Relaxed surfaces of Bi2O2Te (I4/mmm)

Miller indices refer to the conventional cell with roughly a = 4.0 Å, c = 12.7 Å. A slab's termination, or an adsorbate's site, needn't be the most stable one. Unless it was free, the lattice is the bulk crystal's, which may come from another functional.

A (001) slab with H2O added as an adsorbate (16 Bi, 2 H, 17 O and 8 Te atoms), relaxed in r2SCAN with the first 26 atoms held:
43
Lattice="7.9772 0 0 0 7.9772 0 0 0 27.2501" pbc="T T F"
Te 0 0 6.144
Te 3.989 0 6.144
Bi 1.994 1.787 7.891
Bi 5.983 1.787 7.891
Bi 1.994 6.19 7.891
Bi 5.983 6.19 7.891
O 1.994 3.989 9.095
O 5.983 3.989 9.095
O 1.994 0 9.185
O 5.983 0 9.185
O 0 1.966 9.152
O 3.989 1.966 9.152
O 0 6.012 9.152
O 3.989 6.012 9.152
Bi 0 3.989 10.248
Bi 3.989 3.989 10.248
Bi 0 0 10.513
Bi 3.989 0 10.513
Te 1.994 1.953 12.375
Te 5.983 1.953 12.375
Te 1.994 6.024 12.375
Te 5.983 6.024 12.375
Bi 0 0 14.237
Bi 3.989 0 14.237
Bi 0 3.989 14.502
Bi 3.989 3.989 14.502
O 1.991 0 15.566
O 5.985 0 15.567
O 0 1.964 15.595
O 3.988 1.97 15.601
O 2.002 3.989 15.649
O 5.975 3.989 15.648
O 0 6.014 15.595
O 3.988 6.006 15.6
Bi 1.994 1.802 16.849
Bi 1.992 6.172 16.85
Bi 5.984 1.801 16.85
Bi 5.985 6.173 16.851
Te -0.001 0.001 18.64
Te 3.988 0.001 18.608
O 7.968 4.026 18.641
H 7.971 3.257 19.228
H 7.972 4.796 19.228

A (001) slab (16 Bi, 16 O and 8 Te atoms), relaxed in r2SCAN with the first 26 atoms held:
40
Lattice="7.9772 0 0 0 7.9772 0 0 0 27.2501" pbc="T T F"
Te 0 0 6.144
Te 3.989 0 6.144
Bi 1.994 1.787 7.891
Bi 5.983 1.787 7.891
Bi 1.994 6.19 7.891
Bi 5.983 6.19 7.891
O 1.994 3.989 9.095
O 5.983 3.989 9.095
O 1.994 0 9.185
O 5.983 0 9.185
O 0 1.966 9.152
O 3.989 1.966 9.152
O 0 6.012 9.152
O 3.989 6.012 9.152
Bi 0 3.989 10.248
Bi 3.989 3.989 10.248
Bi 0 0 10.513
Bi 3.989 0 10.513
Te 1.994 1.953 12.375
Te 5.983 1.953 12.375
Te 1.994 6.024 12.375
Te 5.983 6.024 12.375
Bi 0 0 14.237
Bi 3.989 0 14.237
Bi 0 3.989 14.502
Bi 3.989 3.989 14.502
O 0 1.963 15.598
O 3.988 1.965 15.597
O 0 6.013 15.6
O 3.988 6.013 15.598
O 1.991 7.976 15.563
O 5.986 7.976 15.564
O 1.99 3.99 15.657
O 5.986 3.99 15.656
Bi 1.992 1.786 16.857
Bi 5.985 1.785 16.858
Bi 1.992 6.19 16.856
Bi 5.986 6.19 16.857
Te -0.001 0.001 18.612
Te 3.988 0.001 18.601
